Relaxed structures from a DFT study of Cu(hfac)(vtms) adsorbed on Al-terminated θ-CuAl2(001)

They can include metastable forms and reference structures, such as a clean host or a free molecule. Learned potentials proposed many of the starting structures, and made any amorphous part.

A slab (Al80C10Cu31F6H13O2Si), relaxed in rev-vdW-DF2 with the first 60 atoms held:
143
Lattice="13.5152 0 0 0 13.5152 0 0 0 27.5" pbc="T T F"
Al 2.275 0.068 6
Al 5.474 0.428 6
Al 13.447 2.275 6
Al 3.131 2.635 6
Al 7.681 2.771 6
Al 10.88 3.131 6
Al 5.338 4.978 6
Al 8.537 5.338 6
Al 13.087 5.474 6
Al 2.771 5.834 6
Al 10.744 7.681 6
Al 0.428 8.041 6
Al 4.978 8.177 6
Al 8.177 8.537 6
Al 2.635 10.384 6
Al 5.834 10.744 6
Al 10.384 10.88 6
Al 0.068 11.24 6
Al 8.041 13.087 6
Al 11.24 13.447 6
Cu 0 0 7.218
Cu 9.461 1.352 7.218
Cu 5.406 2.703 7.218
Cu 1.352 4.055 7.218
Cu 10.812 5.406 7.218
Cu 6.758 6.758 7.218
Cu 2.703 8.109 7.218
Cu 12.164 9.461 7.218
Cu 8.109 10.812 7.218
Cu 4.055 12.164 7.218
Al 3.987 0.924 8.435
Al 7.186 1.284 8.435
Al 11.736 1.419 8.435
Al 1.419 1.779 8.435
Al 9.393 3.627 8.435
Al 12.591 3.987 8.435
Al 3.627 4.122 8.435
Al 6.826 4.482 8.435
Al 1.284 6.33 8.435
Al 4.482 6.69 8.435
Al 9.033 6.826 8.435
Al 12.232 7.186 8.435
Al 6.69 9.033 8.435
Al 9.889 9.393 8.435
Al 0.924 9.529 8.435
Al 4.122 9.889 8.435
Al 12.096 11.736 8.435
Al 1.779 12.096 8.435
Al 6.33 12.232 8.435
Al 9.529 12.591 8.435
Cu 0 0 9.653
Cu 9.461 1.352 9.653
Cu 5.406 2.703 9.653
Cu 1.352 4.055 9.653
Cu 10.812 5.406 9.653
Cu 6.758 6.758 9.653
Cu 2.703 8.109 9.653
Cu 12.164 9.461 9.653
Cu 8.109 10.812 9.653
Cu 4.055 12.164 9.653
Al 2.289 0.094 10.768
Al 5.467 0.409 10.842
Al 13.442 2.282 10.824
Al 3.14 2.609 10.815
Al 10.896 3.124 10.808
Al 5.325 4.97 10.81
Al 8.53 5.298 10.799
Al 13.102 5.496 10.799
Al 2.801 5.827 10.812
Al 10.732 7.697 10.812
Al 0.428 8.04 10.828
Al 4.986 8.238 10.763
Al 8.201 8.535 10.796
Al 2.644 10.408 10.836
Al 10.378 10.895 10.816
Al 0.104 11.248 10.838
Al 7.998 13.081 10.754
Al 11.218 13.431 10.806
Al 7.67 2.749 10.856
Al 5.819 10.784 10.888
Cu 13.482 0.014 12.112
Cu 9.433 1.347 12.13
Cu 5.416 2.637 12.144
Cu 1.378 4.04 12.13
Cu 10.818 5.408 12.117
Cu 6.774 6.728 12.108
Cu 2.703 8.125 12.132
Cu 4.067 12.179 12.086
Cu 12.184 9.489 12.153
Cu 8.048 10.824 12.155
Al 7.132 0.923 13.021
Al 1.563 1.719 13.026
Al 6.591 9.007 12.961
Al 11.722 1.482 13.075
Al 9.343 3.651 13.079
Al 12.595 3.959 13.082
Al 3.684 4.167 13.085
Al 6.846 4.448 13.099
Al 1.247 6.325 13.073
Al 4.492 6.684 13.077
Al 9.059 6.878 13.065
Al 12.287 7.174 13.067
Al 9.87 9.377 13.092
Al 0.982 9.698 13.064
Al 11.956 11.8 13.056
Al 9.447 12.594 13.128
Al 4.058 9.892 13.207
Al 1.837 12.333 13.164
Al 4.077 0.856 13.316
Al 6.107 11.962 13.574
O 4.65 0.765 15.01
O 4.097 10.277 14.983
Cu 2.084 10.8 15.094
C 5.162 11.231 15.37
H 2.598 7.723 15.569
F 6.659 9.322 15.598
H 13.011 8.394 15.747
C 4.31 0.041 16.064
H 13.189 10.931 16.073
C 6.135 10.43 16.233
C 4.534 12.244 16.282
C 0.612 11.336 16.466
H 0.658 12.43 16.528
F 2.407 1.351 16.615
F 7.194 11.194 16.601
C 2.647 7.665 16.669
C 13.115 8.175 16.824
H 2.549 6.605 16.957
H 12.963 7.092 16.951
H 3.646 8.015 16.972
C 3.589 0.875 17.114
C 1.522 10.529 17.127
H 4.215 11.861 17.253
H 12.302 8.695 17.355
F 5.583 9.934 17.378
F 4.321 1.955 17.477
Si 1.289 8.686 17.472
H 2.316 11.044 17.682
F 3.286 0.189 18.243
C 1.376 8.48 19.338
H 1.24 7.424 19.618
H 2.354 8.805 19.725
H 0.598 9.069 19.845

A slab (Al80C10Cu31F6H13O2Si), relaxed in rev-vdW-DF2 with the first 60 atoms held:
143
Lattice="13.5152 0 0 0 13.5152 0 0 0 27.5" pbc="T T F"
Al 2.275 0.068 6
Al 5.474 0.428 6
Al 13.447 2.275 6
Al 3.131 2.635 6
Al 7.681 2.771 6
Al 10.88 3.131 6
Al 5.338 4.978 6
Al 8.537 5.338 6
Al 13.087 5.474 6
Al 2.771 5.834 6
Al 10.744 7.681 6
Al 0.428 8.041 6
Al 4.978 8.177 6
Al 8.177 8.537 6
Al 2.635 10.384 6
Al 5.834 10.744 6
Al 10.384 10.88 6
Al 0.068 11.24 6
Al 8.041 13.087 6
Al 11.24 13.447 6
Cu 0 0 7.218
Cu 9.461 1.352 7.218
Cu 5.406 2.703 7.218
Cu 1.352 4.055 7.218
Cu 10.812 5.406 7.218
Cu 6.758 6.758 7.218
Cu 2.703 8.109 7.218
Cu 12.164 9.461 7.218
Cu 8.109 10.812 7.218
Cu 4.055 12.164 7.218
Al 3.987 0.924 8.435
Al 7.186 1.284 8.435
Al 11.736 1.419 8.435
Al 1.419 1.779 8.435
Al 9.393 3.627 8.435
Al 12.591 3.987 8.435
Al 3.627 4.122 8.435
Al 6.826 4.482 8.435
Al 1.284 6.33 8.435
Al 4.482 6.69 8.435
Al 9.033 6.826 8.435
Al 12.232 7.186 8.435
Al 6.69 9.033 8.435
Al 9.889 9.393 8.435
Al 0.924 9.529 8.435
Al 4.122 9.889 8.435
Al 12.096 11.736 8.435
Al 1.779 12.096 8.435
Al 6.33 12.232 8.435
Al 9.529 12.591 8.435
Cu 0 0 9.653
Cu 9.461 1.352 9.653
Cu 5.406 2.703 9.653
Cu 1.352 4.055 9.653
Cu 10.812 5.406 9.653
Cu 6.758 6.758 9.653
Cu 2.703 8.109 9.653
Cu 12.164 9.461 9.653
Cu 8.109 10.812 9.653
Cu 4.055 12.164 9.653
Al 2.27 0.096 10.788
Al 5.489 0.422 10.815
Al 13.43 2.3 10.773
Al 3.13 2.632 10.823
Al 7.688 2.78 10.818
Al 10.907 3.137 10.784
Al 5.306 4.979 10.817
Al 8.537 5.314 10.813
Al 2.782 5.82 10.836
Al 10.738 7.671 10.812
Al 0.416 7.975 10.763
Al 4.974 8.156 10.838
Al 8.2 8.516 10.806
Al 2.607 10.383 10.806
Al 5.82 10.703 10.803
Al 10.389 10.913 10.801
Al 0.081 11.241 10.807
Al 8.029 13.098 10.808
Al 13.108 5.433 10.884
Al 11.241 13.466 10.86
Cu 13.482 0.018 12.128
Cu 9.501 1.363 12.146
Cu 5.383 2.694 12.145
Cu 1.398 4.05 12.079
Cu 6.761 6.729 12.131
Cu 2.697 8.087 12.122
Cu 12.154 9.471 12.11
Cu 8.1 10.802 12.117
Cu 4.041 12.149 12.124
Cu 10.872 5.372 12.167
Al 3.841 0.914 13.02
Al 11.843 1.762 13.028
Al 12.356 7.188 12.989
Al 7.197 1.243 13.086
Al 1.354 1.798 13.102
Al 9.382 3.639 13.105
Al 6.881 4.44 13.08
Al 4.465 6.532 13.064
Al 9.061 6.837 13.086
Al 6.648 9.023 13.074
Al 9.864 9.335 13.068
Al 0.92 9.53 13.066
Al 4.165 9.861 13.07
Al 12.047 11.744 13.089
Al 1.736 12.047 13.075
Al 6.34 12.279 13.069
Al 9.557 12.57 13.086
Al 1.363 6.314 13.217
Al 3.563 3.903 13.358
Al 12.85 4.223 13.505
O 1.407 5.808 14.966
O 3.316 3.554 15.139
Cu 3.455 5.848 15.179
C 0.436 4.802 15.308
H 2.081 8.707 15.498
C 2.25 3.037 15.771
C 0.989 3.543 15.849
F 12.448 6.571 15.947
F 3.511 1.016 16.075
H 5.679 6.815 16.207
H 5.035 9.253 16.224
H 0.287 2.958 16.447
C 13.023 5.404 16.355
C 4.986 6.034 16.534
H 5.404 5.022 16.57
C 1.818 8.725 16.57
C 2.634 1.873 16.67
F 12.006 4.552 16.666
H 0.921 8.109 16.708
H 1.575 9.766 16.839
F 1.573 1.138 17.078
C 3.794 6.355 17.174
C 4.734 9.263 17.285
F 0.142 5.699 17.531
H 4.466 10.301 17.536
Si 3.272 8.123 17.599
H 3.264 5.531 17.675
F 3.264 2.332 17.79
H 5.611 8.985 17.889
C 2.79 8.114 19.415
H 1.945 7.43 19.588
H 2.481 9.118 19.742
H 3.624 7.79 20.054

A slab (Al80C10Cu31F6H13O2Si), relaxed in rev-vdW-DF2 with the first 60 atoms held:
143
Lattice="13.5152 0 0 0 13.5152 0 0 0 27.5" pbc="T T F"
Al 2.275 0.068 6
Al 5.474 0.428 6
Al 13.447 2.275 6
Al 3.131 2.635 6
Al 7.681 2.771 6
Al 10.88 3.131 6
Al 5.338 4.978 6
Al 8.537 5.338 6
Al 13.087 5.474 6
Al 2.771 5.834 6
Al 10.744 7.681 6
Al 0.428 8.041 6
Al 4.978 8.177 6
Al 8.177 8.537 6
Al 2.635 10.384 6
Al 5.834 10.744 6
Al 10.384 10.88 6
Al 0.068 11.24 6
Al 8.041 13.087 6
Al 11.24 13.447 6
Cu 0 0 7.218
Cu 9.461 1.352 7.218
Cu 5.406 2.703 7.218
Cu 1.352 4.055 7.218
Cu 10.812 5.406 7.218
Cu 6.758 6.758 7.218
Cu 2.703 8.109 7.218
Cu 12.164 9.461 7.218
Cu 8.109 10.812 7.218
Cu 4.055 12.164 7.218
Al 3.987 0.924 8.435
Al 7.186 1.284 8.435
Al 11.736 1.419 8.435
Al 1.419 1.779 8.435
Al 9.393 3.627 8.435
Al 12.591 3.987 8.435
Al 3.627 4.122 8.435
Al 6.826 4.482 8.435
Al 1.284 6.33 8.435
Al 4.482 6.69 8.435
Al 9.033 6.826 8.435
Al 12.232 7.186 8.435
Al 6.69 9.033 8.435
Al 9.889 9.393 8.435
Al 0.924 9.529 8.435
Al 4.122 9.889 8.435
Al 12.096 11.736 8.435
Al 1.779 12.096 8.435
Al 6.33 12.232 8.435
Al 9.529 12.591 8.435
Cu 0 0 9.653
Cu 9.461 1.352 9.653
Cu 5.406 2.703 9.653
Cu 1.352 4.055 9.653
Cu 10.812 5.406 9.653
Cu 6.758 6.758 9.653
Cu 2.703 8.109 9.653
Cu 12.164 9.461 9.653
Cu 8.109 10.812 9.653
Cu 4.055 12.164 9.653
Al 2.267 0.079 10.841
Al 5.477 0.427 10.829
Al 13.438 2.273 10.812
Al 3.111 2.601 10.807
Al 7.688 2.78 10.809
Al 10.903 3.11 10.78
Al 5.314 4.986 10.812
Al 8.533 5.319 10.816
Al 13.089 5.499 10.812
Al 2.775 5.821 10.815
Al 10.732 7.7 10.811
Al 0.414 8.04 10.81
Al 4.981 8.202 10.813
Al 8.195 8.541 10.824
Al 2.578 10.416 10.762
Al 5.825 10.736 10.809
Al 10.404 10.897 10.785
Al 11.246 13.415 10.775
Al 0.051 11.279 10.882
Al 8.039 13.081 10.854
Cu 0.016 0.027 12.082
Cu 9.452 1.308 12.127
Cu 5.396 2.712 12.12
Cu 1.327 4.037 12.14
Cu 10.804 5.416 12.123
Cu 6.757 6.766 12.133
Cu 2.703 8.099 12.113
Cu 8.131 10.829 12.147
Cu 4.032 12.18 12.117
Cu 12.176 9.525 12.159
Al 12.507 3.886 13.018
Al 0.995 9.635 12.983
Al 9.847 12.474 13.03
Al 3.859 1.001 13.053
Al 7.155 1.24 13.085
Al 11.706 1.369 13.096
Al 9.391 3.597 13.09
Al 3.617 4.163 13.077
Al 6.903 4.459 13.064
Al 1.22 6.346 13.082
Al 4.466 6.645 13.084
Al 9.054 6.901 13.072
Al 12.259 7.204 13.087
Al 6.593 9.079 13.067
Al 9.908 9.383 13.105
Al 4.088 9.915 13.086
Al 6.326 12.268 13.089
Al 1.185 1.859 13.322
Al 1.832 12.191 13.259
Al 12.421 11.775 13.494
O 1.41 12.443 14.994
O 0.841 1.787 15.143
Cu 2.682 0.82 15.166
C 0.029 12.272 15.307
H 5.455 2.831 15.593
C 13.261 1.267 15.756
C 12.883 13.479 15.839
F 0.489 9.991 15.917
H 2.467 3.93 15.953
H 5.083 0.251 16.08
F 12.582 3.543 16.087
C 13.438 11.158 16.341
H 3.834 12.442 16.43
H 11.97 13.293 16.41
C 4.086 13.508 16.45
C 12.538 2.29 16.613
F 12.139 10.879 16.646
C 5.555 2.945 16.686
F 11.233 1.981 16.817
H 5.912 3.97 16.878
H 6.339 2.252 17.029
C 2.67 3.96 17.035
C 3.322 0.907 17.156
H 3.058 4.963 17.278
F 0.545 11.462 17.518
Si 3.916 2.657 17.562
H 1.708 3.834 17.554
H 2.433 0.514 17.673
F 13.117 2.385 17.849
C 4.146 2.733 19.427
H 4.496 3.731 19.734
H 4.884 1.994 19.77
H 3.199 2.534 19.951

A slab (Al80C10Cu31F6H13O2Si), relaxed in rev-vdW-DF2 with the first 60 atoms held:
143
Lattice="13.5152 0 0 0 13.5152 0 0 0 27.5" pbc="T T F"
Al 2.275 0.068 6
Al 5.474 0.428 6
Al 13.447 2.275 6
Al 3.131 2.635 6
Al 7.681 2.771 6
Al 10.88 3.131 6
Al 5.338 4.978 6
Al 8.537 5.338 6
Al 13.087 5.474 6
Al 2.771 5.834 6
Al 10.744 7.681 6
Al 0.428 8.041 6
Al 4.978 8.177 6
Al 8.177 8.537 6
Al 2.635 10.384 6
Al 5.834 10.744 6
Al 10.384 10.88 6
Al 0.068 11.24 6
Al 8.041 13.087 6
Al 11.24 13.447 6
Cu 0 0 7.218
Cu 9.461 1.352 7.218
Cu 5.406 2.703 7.218
Cu 1.352 4.055 7.218
Cu 10.812 5.406 7.218
Cu 6.758 6.758 7.218
Cu 2.703 8.109 7.218
Cu 12.164 9.461 7.218
Cu 8.109 10.812 7.218
Cu 4.055 12.164 7.218
Al 3.987 0.924 8.435
Al 7.186 1.284 8.435
Al 11.736 1.419 8.435
Al 1.419 1.779 8.435
Al 9.393 3.627 8.435
Al 12.591 3.987 8.435
Al 3.627 4.122 8.435
Al 6.826 4.482 8.435
Al 1.284 6.33 8.435
Al 4.482 6.69 8.435
Al 9.033 6.826 8.435
Al 12.232 7.186 8.435
Al 6.69 9.033 8.435
Al 9.889 9.393 8.435
Al 0.924 9.529 8.435
Al 4.122 9.889 8.435
Al 12.096 11.736 8.435
Al 1.779 12.096 8.435
Al 6.33 12.232 8.435
Al 9.529 12.591 8.435
Cu 0 0 9.653
Cu 9.461 1.352 9.653
Cu 5.406 2.703 9.653
Cu 1.352 4.055 9.653
Cu 10.812 5.406 9.653
Cu 6.758 6.758 9.653
Cu 2.703 8.109 9.653
Cu 12.164 9.461 9.653
Cu 8.109 10.812 9.653
Cu 4.055 12.164 9.653
Al 8.238 8.518 10.745
Al 0.119 11.209 10.742
Al 2.292 0.093 10.786
Al 5.503 0.418 10.792
Al 13.416 2.284 10.788
Al 3.123 2.604 10.768
Al 7.693 2.789 10.802
Al 10.883 3.122 10.807
Al 5.325 4.982 10.795
Al 8.518 5.325 10.813
Al 13.09 5.541 10.771
Al 2.79 5.832 10.805
Al 10.752 7.69 10.805
Al 5.809 10.711 10.836
Al 10.404 10.903 10.818
Al 8.038 13.092 10.816
Al 11.235 13.433 10.808
Al 0.461 8.1 10.887
Al 4.965 8.193 10.865
Al 2.663 10.349 10.871
Cu 13.508 0.034 12.091
Cu 9.468 1.353 12.12
Cu 5.429 2.688 12.089
Cu 1.34 4.036 12.094
Cu 10.79 5.402 12.12
Cu 6.723 6.763 12.132
Cu 8.104 10.829 12.131
Cu 4.059 12.185 12.12
Cu 2.731 8.135 12.228
Cu 12.214 9.48 12.168
Al 1.661 12.012 12.915
Al 12.556 3.909 13.014
Al 1.104 6.277 12.986
Al 6.69 9.039 12.964
Al 3.963 0.954 13.073
Al 7.205 1.299 13.107
Al 11.738 1.433 13.101
Al 1.474 1.766 13.062
Al 9.309 3.647 13.073
Al 3.62 4.029 13.057
Al 6.818 4.48 13.099
Al 4.423 6.515 13.09
Al 9.028 6.887 13.066
Al 12.184 7.199 13.095
Al 9.88 9.362 13.077
Al 12.127 11.758 13.093
Al 6.352 12.36 13.05
Al 9.622 12.577 13.081
Al 0.918 9.486 13.438
Al 3.788 10.164 13.431
O 5.458 9.493 14.321
Cu 2.433 7.341 14.749
O 1.655 9.286 15.155
C 2.899 10.04 15.311
H 13.15 4.894 15.375
C 5.158 9.094 15.59
F 1.632 12.097 15.569
H 2.483 4.85 15.689
H 12.553 8.033 15.783
F 6.537 7.179 15.896
C 2.869 5.779 16.123
C 3.93 9.284 16.107
C 2.595 11.288 16.125
H 3.958 5.821 16.233
F 7.438 9.143 16.215
F 3.704 12.059 16.275
C 6.285 8.441 16.353
C 13.087 4.828 16.475
H 12.028 4.668 16.735
H 0.137 3.938 16.792
C 2.03 6.667 16.766
C 12.676 7.89 16.869
H 3.755 9.02 17.152
Si 0.228 6.399 17.262
H 2.522 7.462 17.34
H 11.673 7.771 17.31
H 13.124 8.813 17.268
F 2.135 11.009 17.381
F 6.01 8.339 17.669
C 0.303 6.187 19.133
H 0.935 5.332 19.415
H 12.809 6.013 19.538
H 0.709 7.086 19.621
